Relaxed structures from a DFT study of SiH2(NHtBu)2 adsorbed on α-quartz SiO2(0001) with 9.7 geminal silanols per nm²

They can include metastable forms and reference structures, such as a clean host or a free molecule. Learned potentials proposed many of the starting structures, and made any amorphous part.

A slab (C8H50N2O84Si36), relaxed in r2SCAN+rVV10 with the first 56 atoms held:
180
Lattice="12.8783 0 0 -6.4392 11.153 0 0 0 33" pbc="T T F"
O 4.898 0.035 5
H 0.004 0.703 5.009
O 0.299 1.628 5
H 8.283 2.296 5.009
O 8.578 3.221 5
H 3.683 3.89 5.009
O 3.978 4.815 5
H -0.916 5.483 5.009
O -0.621 6.408 5
H 7.363 7.076 5.009
O 7.658 8.001 5
H 2.764 8.669 5.009
O 3.058 9.595 5
H -1.836 10.263 5.009
H 6.634 0.006 5.192
H 2.035 1.599 5.192
H 10.314 3.192 5.192
H 5.714 4.786 5.192
H 1.115 6.379 5.192
H -3.485 7.972 5.192
H 4.794 9.565 5.192
O 7.541 0.274 5.441
O 2.942 1.867 5.441
O -1.658 3.46 5.441
O 6.621 5.053 5.441
O 2.022 6.647 5.441
O -2.578 8.24 5.441
O 5.701 9.833 5.441
Si 4.106 0.968 6.098
Si -0.493 2.562 6.098
Si 7.786 4.155 6.098
Si 3.187 5.748 6.098
Si -1.413 7.341 6.098
Si 6.866 8.935 6.098
Si 2.267 10.528 6.098
O 9.677 0.513 6.697
O 5.077 2.107 6.697
O 0.478 3.7 6.697
O 8.757 5.293 6.697
O 4.157 6.887 6.697
O -0.442 8.48 6.697
O -5.042 10.073 6.697
O -0.869 1.538 7.291
O 7.41 3.131 7.291
O 2.81 4.724 7.291
O -1.789 6.317 7.291
O 6.49 7.911 7.291
O 1.891 9.504 7.291
O -2.709 11.097 7.291
Si 10.744 0.739 7.89
Si 6.144 2.333 7.89
Si 1.545 3.926 7.89
Si -3.054 5.519 7.89
Si 5.224 7.113 7.89
Si 0.625 8.706 7.89
Si -3.974 10.299 7.89
O 6.61 0.913 8.486
O 2.025 2.512 8.495
O 10.32 4.096 8.46
O 5.69 5.692 8.489
O 1.102 7.297 8.509
O -3.509 8.875 8.482
O 4.778 10.471 8.479
O 10.05 1.567 9.086
O 5.467 3.165 9.098
O 0.862 4.766 9.089
O 9.149 6.346 9.099
O 4.544 7.944 9.096
O -0.065 9.551 9.091
O -4.637 11.139 9.101
Si 1.757 1.48 9.709
Si 10.01 3.068 9.666
Si 5.412 4.66 9.701
Si 0.826 6.252 9.713
Si -3.777 7.843 9.696
Si 4.503 9.44 9.691
Si -0.098 11.043 9.707
O 8.544 3.312 10.287
O 4.913 0.129 10.424
O 0.291 1.68 10.364
O 3.956 4.854 10.368
O -0.632 6.459 10.378
O 7.641 8.035 10.36
O 3.052 9.645 10.368
O 7.498 0.126 10.812
O 2.888 1.724 10.843
O -1.755 3.279 10.814
O 6.542 4.9 10.834
O 1.959 6.465 10.849
O -2.635 8.089 10.814
O 5.647 9.679 10.807
Si 7.866 4.215 11.443
Si 4.186 1.058 11.537
Si -0.442 2.615 11.462
Si 3.247 5.753 11.512
Si -1.34 7.403 11.484
Si 6.938 8.981 11.467
Si 2.351 10.591 11.476
O 0.592 3.748 11.946
O 9.864 0.528 11.98
O 8.933 5.314 11.952
O 4.319 6.832 12.047
O -0.263 8.491 11.991
O -4.853 10.063 11.96
O 5.225 2.152 12.104
O 7.487 3.325 12.728
O 3.702 0.204 12.824
O -0.859 1.783 12.786
O 2.786 4.878 12.791
O -1.806 6.583 12.798
O 6.476 8.165 12.781
O 1.901 9.765 12.79
Si 10.772 0.878 13.276
Si 6.239 2.488 13.332
Si 1.465 4.079 13.27
Si -3.06 5.671 13.262
Si 5.26 7.233 13.304
Si 0.657 8.854 13.275
Si -3.977 10.426 13.275
O 6.966 1.197 13.995
O -2.319 4.425 13.982
O 6.056 6.026 14.022
O 1.394 7.615 14.005
O -3.232 9.188 14.004
O 5.072 10.773 13.981
H 6.561 0.315 14.125
H 1.61 1.885 14.076
O 1.951 2.801 14.114
H 0.983 6.73 14.134
H 10.16 3.551 14.161
H -0.381 4.894 14.228
O 0.571 5.098 14.197
H 5.722 5.115 14.206
H -3.637 8.312 14.171
H 4.665 9.902 14.165
H -5.908 11.056 14.231
O 1.48 0.134 14.264
H 8.896 1.565 14.276
O 9.851 1.764 14.296
H 7.926 6.368 14.25
O 8.885 6.561 14.266
H 3.387 7.939 14.307
O 4.34 8.139 14.314
H -1.223 9.579 14.268
O -0.267 9.76 14.281
O 5.532 3.461 14.409
H 4.884 3.201 15.154
H 3.257 5.368 15.597
H 5.109 0.838 15.71
H 3.017 2.817 15.876
H 3.393 0.481 15.996
N 3.824 3.083 16.44
C 4.346 0.708 16.479
H 0.979 4.359 16.573
H 1.384 6.888 16.64
Si 3.781 4.78 16.86
H 5.169 5.226 17.116
H -1.81 11.001 17.09
H 6.319 2.512 17.195
C 4.225 1.966 17.337
C 0.695 4.42 17.626
H -0.379 4.615 17.658
C 1.11 6.886 17.697
H 0.041 7.1 17.772
H 2.217 1.466 17.981
C 5.574 2.3 17.965
H 0.887 3.457 18.099
N 2.901 5.274 18.244
H 1.656 7.694 18.189
C 1.452 5.537 18.34
C 3.179 1.728 18.428
H 5.925 1.457 18.562
H 5.503 3.169 18.623
H 3.428 5.838 18.898
H 3.047 2.622 19.039
H 3.486 0.901 19.074
C 1.07 5.556 19.819
H 0.003 5.754 19.939
H 1.303 4.598 20.286
H 1.617 6.34 20.349

A slab (C8H50N2O84Si36), relaxed in r2SCAN+rVV10 with the first 56 atoms held:
180
Lattice="12.8783 0 0 -6.4392 11.153 0 0 0 33" pbc="T T F"
O 4.898 0.035 5
H 0.004 0.703 5.009
O 0.299 1.628 5
H 8.283 2.296 5.009
O 8.578 3.221 5
H 3.683 3.89 5.009
O 3.978 4.815 5
H -0.916 5.483 5.009
O -0.621 6.408 5
H 7.363 7.076 5.009
O 7.658 8.001 5
H 2.764 8.669 5.009
O 3.058 9.595 5
H -1.836 10.263 5.009
H 6.634 0.006 5.192
H 2.035 1.599 5.192
H 10.314 3.192 5.192
H 5.714 4.786 5.192
H 1.115 6.379 5.192
H -3.485 7.972 5.192
H 4.794 9.565 5.192
O 7.541 0.274 5.441
O 2.942 1.867 5.441
O -1.658 3.46 5.441
O 6.621 5.053 5.441
O 2.022 6.647 5.441
O -2.578 8.24 5.441
O 5.701 9.833 5.441
Si 4.106 0.968 6.098
Si -0.493 2.562 6.098
Si 7.786 4.155 6.098
Si 3.187 5.748 6.098
Si -1.413 7.341 6.098
Si 6.866 8.935 6.098
Si 2.267 10.528 6.098
O 9.677 0.513 6.697
O 5.077 2.107 6.697
O 0.478 3.7 6.697
O 8.757 5.293 6.697
O 4.157 6.887 6.697
O -0.442 8.48 6.697
O -5.042 10.073 6.697
O -0.869 1.538 7.291
O 7.41 3.131 7.291
O 2.81 4.724 7.291
O -1.789 6.317 7.291
O 6.49 7.911 7.291
O 1.891 9.504 7.291
O -2.709 11.097 7.291
Si 10.744 0.739 7.89
Si 6.144 2.333 7.89
Si 1.545 3.926 7.89
Si -3.054 5.519 7.89
Si 5.224 7.113 7.89
Si 0.625 8.706 7.89
Si -3.974 10.299 7.89
O 6.604 0.911 8.492
O 2.021 2.517 8.51
O 10.29 4.095 8.482
O 5.694 5.691 8.481
O 1.093 7.287 8.487
O -3.497 8.882 8.489
O 4.808 10.471 8.459
O 10.067 1.566 9.099
O 5.464 3.166 9.095
O 0.855 4.771 9.09
O 9.158 6.359 9.1
O 4.535 7.943 9.088
O -0.054 9.539 9.098
O -4.654 11.137 9.091
Si 1.747 1.471 9.713
Si 10.022 3.063 9.697
Si 5.423 4.661 9.694
Si 0.821 6.262 9.706
Si -3.765 7.853 9.707
Si 4.5 9.445 9.665
Si -0.11 11.031 9.705
O 3.032 9.693 10.28
O 4.875 0.068 10.382
O 0.288 1.674 10.378
O 8.564 3.259 10.365
O 3.972 4.863 10.373
O -0.611 6.498 10.416
O 7.652 8.059 10.369
O 7.463 0.12 10.834
O 2.88 1.684 10.85
O -1.712 3.307 10.812
O 6.568 4.901 10.808
O 1.975 6.495 10.815
O -2.63 8.101 10.834
O 5.612 9.658 10.816
Si 2.353 10.593 11.435
Si 4.167 0.976 11.519
Si -0.419 2.619 11.483
Si 7.861 4.208 11.47
Si 3.268 5.808 11.48
Si -1.334 7.434 11.526
Si 6.923 8.992 11.47
O 9.852 0.541 11.95
O 5.241 2.058 12.043
O 0.662 3.704 11.986
O 8.945 5.292 11.963
O 4.339 6.901 11.984
O -4.92 10.119 11.966
O -0.287 8.53 12.075
O 1.979 9.693 12.716
O 3.704 0.12 12.812
O -0.883 1.802 12.799
O 7.397 3.39 12.784
O 2.817 4.984 12.796
O -1.815 6.588 12.817
O 6.496 8.157 12.789
Si 10.738 0.893 13.261
Si 6.178 2.46 13.302
Si 1.565 4.08 13.278
Si -3.053 5.657 13.277
Si 5.249 7.252 13.278
Si 0.712 8.877 13.309
Si -4.045 10.452 13.29
O 6.962 1.251 14.031
O 2.291 2.852 14.037
O -2.304 4.41 13.986
O 5.984 5.997 13.989
O 1.413 7.587 14.007
O 5.036 10.795 13.978
H 0.995 6.707 14.132
H -3.88 8.263 14.1
O -3.526 9.175 14.117
H 0.542 0.1 14.249
O 1.495 0.302 14.229
H 6.637 0.328 14.186
H 8.846 1.593 14.248
H 1.887 1.965 14.17
H 10.165 3.54 14.167
H 5.577 5.125 14.172
H 7.893 6.285 14.23
H 4.633 9.924 14.157
O 9.805 1.781 14.266
H 4.299 3.172 14.298
O 5.253 3.364 14.311
H -0.327 4.82 14.251
O 0.631 5.003 14.259
O 8.841 6.514 14.265
H 3.37 7.942 14.263
O 4.323 8.141 14.295
O -0.006 9.851 14.377
H -0.587 9.508 15.166
H 4.767 0.468 15.578
H -1.637 6.654 15.836
H -2.362 9.059 15.872
H 2.735 5.941 16.139
H 3.203 0.034 16.288
H 1.179 7.823 16.289
N -1.494 9.101 16.41
C 4.243 0.28 16.517
H 0.702 4.684 16.838
H 0.485 10.934 16.783
Si -1.034 7.485 16.916
H 4.252 1.204 17.098
C 2.842 6.345 17.149
H 3.321 7.325 17.082
N 0.662 7.407 17.051
C -1.528 10.305 17.302
H 3.502 5.683 17.712
C -0.1 10.697 17.673
C 1.478 6.45 17.827
C 0.823 5.066 17.854
H -1.62 7.054 18.21
H 0.402 9.887 18.205
H 6.323 0.426 18.316
H -0.157 5.103 18.335
H -3.343 9.677 18.316
H 1.44 4.362 18.418
C -2.338 10.024 18.568
H 2.138 7.946 19.249
H -1.857 9.264 19.185
H -2.431 10.933 19.166
C 1.642 6.974 19.256
H 0.665 7.093 19.73
H 2.234 6.285 19.863

A slab (C8H50N2O84Si36), relaxed in r2SCAN+rVV10 with the first 56 atoms held:
180
Lattice="12.8783 0 0 -6.4392 11.153 0 0 0 33" pbc="T T F"
O 4.898 0.035 5
H 0.004 0.703 5.009
O 0.299 1.628 5
H 8.283 2.296 5.009
O 8.578 3.221 5
H 3.683 3.89 5.009
O 3.978 4.815 5
H -0.916 5.483 5.009
O -0.621 6.408 5
H 7.363 7.076 5.009
O 7.658 8.001 5
H 2.764 8.669 5.009
O 3.058 9.595 5
H -1.836 10.263 5.009
H 6.634 0.006 5.192
H 2.035 1.599 5.192
H 10.314 3.192 5.192
H 5.714 4.786 5.192
H 1.115 6.379 5.192
H -3.485 7.972 5.192
H 4.794 9.565 5.192
O 7.541 0.274 5.441
O 2.942 1.867 5.441
O -1.658 3.46 5.441
O 6.621 5.053 5.441
O 2.022 6.647 5.441
O -2.578 8.24 5.441
O 5.701 9.833 5.441
Si 4.106 0.968 6.098
Si -0.493 2.562 6.098
Si 7.786 4.155 6.098
Si 3.187 5.748 6.098
Si -1.413 7.341 6.098
Si 6.866 8.935 6.098
Si 2.267 10.528 6.098
O 9.677 0.513 6.697
O 5.077 2.107 6.697
O 0.478 3.7 6.697
O 8.757 5.293 6.697
O 4.157 6.887 6.697
O -0.442 8.48 6.697
O -5.042 10.073 6.697
O -0.869 1.538 7.291
O 7.41 3.131 7.291
O 2.81 4.724 7.291
O -1.789 6.317 7.291
O 6.49 7.911 7.291
O 1.891 9.504 7.291
O -2.709 11.097 7.291
Si 10.744 0.739 7.89
Si 6.144 2.333 7.89
Si 1.545 3.926 7.89
Si -3.054 5.519 7.89
Si 5.224 7.113 7.89
Si 0.625 8.706 7.89
Si -3.974 10.299 7.89
O 6.61 0.913 8.486
O 2.024 2.512 8.495
O 10.319 4.096 8.461
O 5.69 5.691 8.488
O 1.101 7.297 8.509
O -3.509 8.874 8.481
O 4.777 10.471 8.479
O 10.05 1.567 9.086
O 5.467 3.165 9.099
O 0.862 4.766 9.089
O 9.149 6.346 9.099
O 4.545 7.944 9.096
O -0.065 9.552 9.091
O -4.637 11.139 9.101
Si 1.757 1.479 9.71
Si 10.01 3.068 9.666
Si 5.413 4.66 9.701
Si 0.827 6.252 9.713
Si -3.776 7.844 9.696
Si 4.504 9.44 9.692
Si -0.097 11.043 9.707
O 8.545 3.312 10.29
O 4.914 0.131 10.425
O 0.291 1.679 10.364
O 3.956 4.855 10.368
O -0.631 6.459 10.38
O 7.643 8.037 10.362
O 3.053 9.645 10.369
O 7.5 0.126 10.811
O 2.888 1.724 10.843
O -1.753 3.279 10.814
O 6.543 4.901 10.833
O 1.96 6.465 10.849
O -2.633 8.09 10.813
O 5.649 9.681 10.806
Si 7.867 4.217 11.443
Si 4.186 1.06 11.537
Si -0.441 2.614 11.462
Si 3.248 5.754 11.512
Si -1.339 7.404 11.485
Si 6.939 8.983 11.468
Si 2.352 10.592 11.476
O 0.594 3.746 11.945
O 9.865 0.529 11.98
O 8.933 5.316 11.952
O 4.32 6.833 12.048
O -0.262 8.492 11.992
O -4.853 10.065 11.963
O 5.224 2.155 12.104
O 7.486 3.329 12.73
O 3.703 0.207 12.825
O -0.859 1.784 12.786
O 2.787 4.878 12.79
O -1.806 6.585 12.798
O 6.475 8.168 12.781
O 1.901 9.767 12.791
Si 10.772 0.879 13.276
Si 6.236 2.493 13.334
Si 1.465 4.081 13.269
Si -3.061 5.674 13.262
Si 5.259 7.236 13.305
Si 0.657 8.856 13.277
Si -3.976 10.429 13.277
O 6.963 1.203 13.999
O -2.32 4.427 13.983
O 6.056 6.03 14.025
O 1.392 7.619 14.009
O -3.232 9.191 14.006
O 5.071 10.776 13.983
H 6.559 0.32 14.127
H 1.611 1.889 14.079
O 1.947 2.806 14.121
H 0.982 6.733 14.133
H 10.16 3.553 14.161
H -0.385 4.9 14.219
O 0.568 5.104 14.189
H 5.723 5.117 14.207
H -3.637 8.315 14.173
H 4.664 9.904 14.166
H -5.907 11.06 14.234
O 1.481 0.137 14.266
H 8.896 1.568 14.276
O 9.85 1.767 14.295
H 7.924 6.37 14.25
O 8.883 6.563 14.266
H 3.386 7.941 14.308
O 4.339 8.143 14.314
H -1.224 9.582 14.269
O -0.268 9.765 14.28
O 5.529 3.468 14.408
H 4.879 3.216 15.155
H 3.228 5.375 15.582
H 5.104 0.857 15.712
H 3.018 2.822 15.886
H 3.397 0.494 16.04
N 3.825 3.104 16.442
C 4.36 0.732 16.499
H 0.968 4.352 16.537
H 1.299 6.89 16.662
Si 3.755 4.803 16.851
H 6.339 2.556 17.149
H 5.134 5.274 17.111
H -1.778 11.035 17.114
C 4.251 2 17.344
C 0.683 4.381 17.591
H -0.396 4.544 17.628
C 1.024 6.856 17.718
H -0.052 7.035 17.797
C 5.612 2.35 17.938
H 2.264 1.487 18.042
H 0.903 3.414 18.043
N 2.862 5.288 18.23
H 1.544 7.669 18.23
C 1.406 5.504 18.331
H 5.981 1.516 18.538
C 3.233 1.768 18.462
H 5.551 3.227 18.586
H 3.373 5.868 18.882
H 3.564 0.957 19.115
H 3.102 2.671 19.061
C 1.02 5.476 19.808
H -0.054 5.627 19.93
H 1.29 4.517 20.255
H 1.535 6.269 20.358

A slab (C8H50N2O84Si36), relaxed in r2SCAN+rVV10 with the first 56 atoms held:
180
Lattice="12.8783 0 0 -6.4392 11.153 0 0 0 33" pbc="T T F"
O 4.898 0.035 5
H 0.004 0.703 5.009
O 0.299 1.628 5
H 8.283 2.296 5.009
O 8.578 3.221 5
H 3.683 3.89 5.009
O 3.978 4.815 5
H -0.916 5.483 5.009
O -0.621 6.408 5
H 7.363 7.076 5.009
O 7.658 8.001 5
H 2.764 8.669 5.009
O 3.058 9.595 5
H -1.836 10.263 5.009
H 6.634 0.006 5.192
H 2.035 1.599 5.192
H 10.314 3.192 5.192
H 5.714 4.786 5.192
H 1.115 6.379 5.192
H -3.485 7.972 5.192
H 4.794 9.565 5.192
O 7.541 0.274 5.441
O 2.942 1.867 5.441
O -1.658 3.46 5.441
O 6.621 5.053 5.441
O 2.022 6.647 5.441
O -2.578 8.24 5.441
O 5.701 9.833 5.441
Si 4.106 0.968 6.098
Si -0.493 2.562 6.098
Si 7.786 4.155 6.098
Si 3.187 5.748 6.098
Si -1.413 7.341 6.098
Si 6.866 8.935 6.098
Si 2.267 10.528 6.098
O 9.677 0.513 6.697
O 5.077 2.107 6.697
O 0.478 3.7 6.697
O 8.757 5.293 6.697
O 4.157 6.887 6.697
O -0.442 8.48 6.697
O -5.042 10.073 6.697
O -0.869 1.538 7.291
O 7.41 3.131 7.291
O 2.81 4.724 7.291
O -1.789 6.317 7.291
O 6.49 7.911 7.291
O 1.891 9.504 7.291
O -2.709 11.097 7.291
Si 10.744 0.739 7.89
Si 6.144 2.333 7.89
Si 1.545 3.926 7.89
Si -3.054 5.519 7.89
Si 5.224 7.113 7.89
Si 0.625 8.706 7.89
Si -3.974 10.299 7.89
O 6.608 0.913 8.495
O 2.018 2.516 8.509
O 10.289 4.095 8.484
O 5.692 5.689 8.475
O 1.089 7.285 8.486
O -3.495 8.885 8.496
O 4.813 10.471 8.455
O 10.068 1.564 9.1
O 5.461 3.166 9.094
O 0.855 4.771 9.091
O 9.16 6.362 9.1
O 4.54 7.942 9.09
O -0.055 9.538 9.097
O -4.659 11.137 9.089
Si 1.743 1.47 9.712
Si 10.021 3.062 9.697
Si 5.42 4.661 9.69
Si 0.822 6.262 9.707
Si -3.76 7.854 9.712
Si 4.505 9.446 9.663
Si -0.11 11.03 9.705
O 3.035 9.695 10.269
O 4.872 0.068 10.375
O 0.285 1.676 10.381
O 8.559 3.252 10.36
O 3.972 4.865 10.373
O -0.606 6.498 10.426
O 7.658 8.061 10.378
O 7.46 0.109 10.84
O 2.876 1.684 10.847
O -1.717 3.305 10.817
O 6.569 4.906 10.799
O 1.978 6.501 10.811
O -2.625 8.098 10.841
O 5.616 9.661 10.815
Si 2.354 10.581 11.433
Si 4.166 0.978 11.511
Si -0.423 2.618 11.488
Si 7.859 4.208 11.461
Si 3.268 5.811 11.479
Si -1.332 7.429 11.539
Si 6.925 8.996 11.476
O 9.85 0.532 11.949
O 8.951 5.286 11.948
O 5.241 2.066 12.023
O 0.654 3.705 11.997
O 4.338 6.904 11.983
O -4.92 10.122 11.977
O -0.291 8.521 12.106
O 1.995 9.664 12.705
O 3.711 0.123 12.806
O -0.89 1.799 12.801
O 7.391 3.405 12.78
O 2.813 4.988 12.793
O -1.819 6.576 12.825
O 6.491 8.162 12.793
Si 10.732 0.887 13.261
Si 6.173 2.465 13.286
Si 1.571 4.075 13.283
Si -3.066 5.652 13.272
Si 5.245 7.255 13.279
Si 0.728 8.867 13.326
Si -4.036 10.458 13.295
O 6.968 1.252 13.994
O 2.315 2.844 14.016
O -2.329 4.414 14.011
O 5.984 5.995 13.982
O 1.421 7.58 14.032
O 5.028 10.795 13.989
H 6.644 0.324 14.137
H -3.875 8.273 14.103
O -3.508 9.178 14.117
O 1.509 0.304 14.241
H 8.822 1.595 14.195
H 1.911 1.961 14.174
H 10.141 3.54 14.175
H 5.576 5.123 14.158
H 7.87 6.286 14.204
O 8.819 6.514 14.246
H 1.013 6.698 14.156
H 4.627 9.921 14.165
H 0.557 0.103 14.266
O 9.783 1.771 14.26
H 4.291 3.157 14.289
O 5.244 3.363 14.295
H -0.315 4.793 14.267
O 0.64 4.98 14.283
H 3.37 7.933 14.288
O 4.323 8.136 14.303
O 0.041 9.878 14.378
H -0.587 9.638 15.178
H -1.038 7.119 15.474
H 4.186 0.722 15.835
H -2.374 9.339 15.886
H -2.616 7.058 16.27
H 8.088 2.516 16.38
C -1.539 7.108 16.445
N -1.527 9.537 16.42
H 7.14 0.188 16.595
H 6.458 3.153 16.64
H 0.902 8.33 16.597
Si 4.87 0.049 16.982
H -1.236 6.201 16.971
C 7.363 2.809 17.143
N 6.482 0.508 17.298
C -1.167 8.347 17.255
C 0.335 8.349 17.53
H 7.789 3.642 17.709
H 9.047 0.782 17.954
C 7.053 1.627 18.067
H 0.602 7.46 18.106
H 0.63 9.232 18.098
H 4.049 0.273 18.194
H -3.016 8.396 18.393
C -1.939 8.352 18.573
C 8.348 1.134 18.717
H 5.153 2.465 18.718
C 6.074 2.066 19.15
H -1.724 7.446 19.143
H -1.66 9.21 19.189
H 8.835 1.938 19.273
H 8.144 0.309 19.401
H 5.813 1.232 19.805
H 6.527 2.852 19.755

A slab (C8H50N2O84Si36), relaxed in r2SCAN+rVV10 with the first 56 atoms held:
180
Lattice="12.8783 0 0 -6.4392 11.153 0 0 0 33" pbc="T T F"
O 4.898 0.035 5
H 0.004 0.703 5.009
O 0.299 1.628 5
H 8.283 2.296 5.009
O 8.578 3.221 5
H 3.683 3.89 5.009
O 3.978 4.815 5
H -0.916 5.483 5.009
O -0.621 6.408 5
H 7.363 7.076 5.009
O 7.658 8.001 5
H 2.764 8.669 5.009
O 3.058 9.595 5
H -1.836 10.263 5.009
H 6.634 0.006 5.192
H 2.035 1.599 5.192
H 10.314 3.192 5.192
H 5.714 4.786 5.192
H 1.115 6.379 5.192
H -3.485 7.972 5.192
H 4.794 9.565 5.192
O 7.541 0.274 5.441
O 2.942 1.867 5.441
O -1.658 3.46 5.441
O 6.621 5.053 5.441
O 2.022 6.647 5.441
O -2.578 8.24 5.441
O 5.701 9.833 5.441
Si 4.106 0.968 6.098
Si -0.493 2.562 6.098
Si 7.786 4.155 6.098
Si 3.187 5.748 6.098
Si -1.413 7.341 6.098
Si 6.866 8.935 6.098
Si 2.267 10.528 6.098
O 9.677 0.513 6.697
O 5.077 2.107 6.697
O 0.478 3.7 6.697
O 8.757 5.293 6.697
O 4.157 6.887 6.697
O -0.442 8.48 6.697
O -5.042 10.073 6.697
O -0.869 1.538 7.291
O 7.41 3.131 7.291
O 2.81 4.724 7.291
O -1.789 6.317 7.291
O 6.49 7.911 7.291
O 1.891 9.504 7.291
O -2.709 11.097 7.291
Si 10.744 0.739 7.89
Si 6.144 2.333 7.89
Si 1.545 3.926 7.89
Si -3.054 5.519 7.89
Si 5.224 7.113 7.89
Si 0.625 8.706 7.89
Si -3.974 10.299 7.89
O 6.616 0.913 8.483
O 2.018 2.507 8.488
O 10.297 4.099 8.486
O 5.694 5.69 8.48
O 1.098 7.286 8.485
O -3.501 8.88 8.487
O 4.78 10.472 8.483
O 10.066 1.573 9.095
O 5.462 3.165 9.094
O 0.868 4.762 9.096
O 9.147 6.355 9.095
O 4.548 7.946 9.096
O -0.052 9.541 9.096
O -4.653 11.136 9.095
Si 1.749 1.476 9.702
Si 10.027 3.067 9.7
Si 5.421 4.661 9.694
Si 0.83 6.256 9.7
Si -3.769 7.848 9.701
Si 4.509 9.441 9.697
Si -0.09 11.036 9.699
O 4.899 0.09 10.379
O 0.3 1.689 10.383
O 8.572 3.275 10.372
O 3.97 4.87 10.371
O -0.621 6.465 10.378
O 7.656 8.055 10.377
O 3.055 9.648 10.367
O 7.494 0.123 10.814
O 2.894 1.71 10.821
O -1.711 3.305 10.82
O 6.563 4.899 10.812
O 1.972 6.496 10.82
O -2.626 8.085 10.82
O 5.651 9.678 10.817
Si 4.192 1.03 11.489
Si -0.413 2.628 11.492
Si 7.862 4.221 11.475
Si 3.27 5.813 11.484
Si -1.33 7.403 11.489
Si 6.949 8.998 11.484
Si 2.355 10.594 11.476
O 9.87 0.531 11.974
O 5.26 2.126 11.995
O 0.651 3.728 12
O 8.927 5.327 11.967
O 4.345 6.903 11.988
O -0.263 8.495 12.003
O -4.859 10.093 11.985
O 3.741 0.199 12.8
O -0.86 1.796 12.803
O 7.418 3.401 12.795
O 2.822 4.984 12.797
O -1.786 6.566 12.795
O 6.501 8.173 12.8
O 1.907 9.768 12.79
Si 10.766 0.888 13.28
Si 6.173 2.491 13.285
Si 1.571 4.084 13.287
Si -3.037 5.654 13.264
Si 5.252 7.263 13.284
Si 0.659 8.866 13.285
Si -3.947 10.444 13.28
O 6.92 1.246 13.996
O 2.31 2.829 13.993
O -2.313 4.392 13.965
O 5.999 6.015 13.994
O 1.403 7.622 14.001
O -3.212 9.19 13.991
O 5.065 10.79 13.992
H 6.516 0.373 14.18
H 1.902 1.958 14.165
H 10.152 3.525 14.161
H 5.59 5.148 14.189
H 0.991 6.756 14.197
H -3.628 8.327 14.18
H 4.655 9.923 14.183
O 1.569 0.187 14.292
H 8.873 1.58 14.274
O 9.826 1.781 14.275
H 4.294 3.193 14.284
O 5.248 3.388 14.293
O 0.669 5 14.299
H 7.965 6.346 14.282
O 8.921 6.535 14.296
H 3.37 7.96 14.284
O 4.325 8.156 14.292
H -1.202 9.571 14.313
O -0.254 9.787 14.283
H -5.825 11.146 14.288
H -0.279 4.794 14.351
H -1.496 7.366 15.555
H 0.33 1.837 15.83
H -0.926 3.083 15.9
H -2.813 5.438 16.3
C -0.495 2.228 16.426
H -0.08 6.75 16.425
H 11.615 1.458 16.51
C -0.984 7.354 16.523
H -3.694 7.702 16.81
H -0.694 8.379 16.763
H 1.956 3.32 17.058
H 0.711 4.576 17.119
H 9.555 3.147 17.151
N -2.305 5.415 17.175
C 1.112 3.705 17.638
C -1.904 6.763 17.594
C 0.022 2.639 17.802
C -3.143 7.651 17.752
H 1.44 1.001 17.943
H -2.868 8.668 18.042
Si 10.365 3.973 18.085
C 0.603 1.415 18.509
H -3.808 7.24 18.514
H -0.16 0.643 18.623
N -1.099 3.153 18.597
H 1.485 4.024 18.615
H -0.269 6.056 18.834
C -1.154 6.688 18.921
H -0.837 7.687 19.226
H 9.64 4.172 19.37
H 0.97 1.684 19.503
H -0.884 3.201 19.583
H -1.792 6.285 19.711

The free adsorbate (C8H22N2Si), relaxed in r2SCAN+rVV10:
33
C8H22N2Si
Si -1.05 -0.873 -0.359
H -1.886 -1.821 -1.151
H -1.248 -1.196 1.083
C 1.88 -1.27 1.471
C 1.629 -1.82 0.063
C 1.143 -3.27 0.155
C 2.926 -1.769 -0.739
N 0.637 -0.98 -0.628
H 2.618 -1.878 2
H 2.248 -0.244 1.414
H 0.959 -1.27 2.055
H 0.96 -3.675 -0.842
H 1.882 -3.9 0.657
H 0.212 -3.33 0.724
H 3.703 -2.363 -0.254
H 3.286 -0.741 -0.821
H 2.773 -2.166 -1.745
H 0.968 -0.617 -1.51
C -2.722 2.149 0.767
C -1.54 1.959 -0.191
C -0.233 2.031 0.594
C -1.559 3.056 -1.256
N -1.64 0.656 -0.865
H -3.667 2.092 0.222
H -2.721 1.367 1.528
H -2.676 3.119 1.266
H -0.19 1.257 1.363
H 0.626 1.899 -0.065
H -0.153 3 1.089
H -2.481 3.006 -1.842
H -0.715 2.939 -1.937
H -1.508 4.046 -0.798
H -2.462 0.608 -1.451
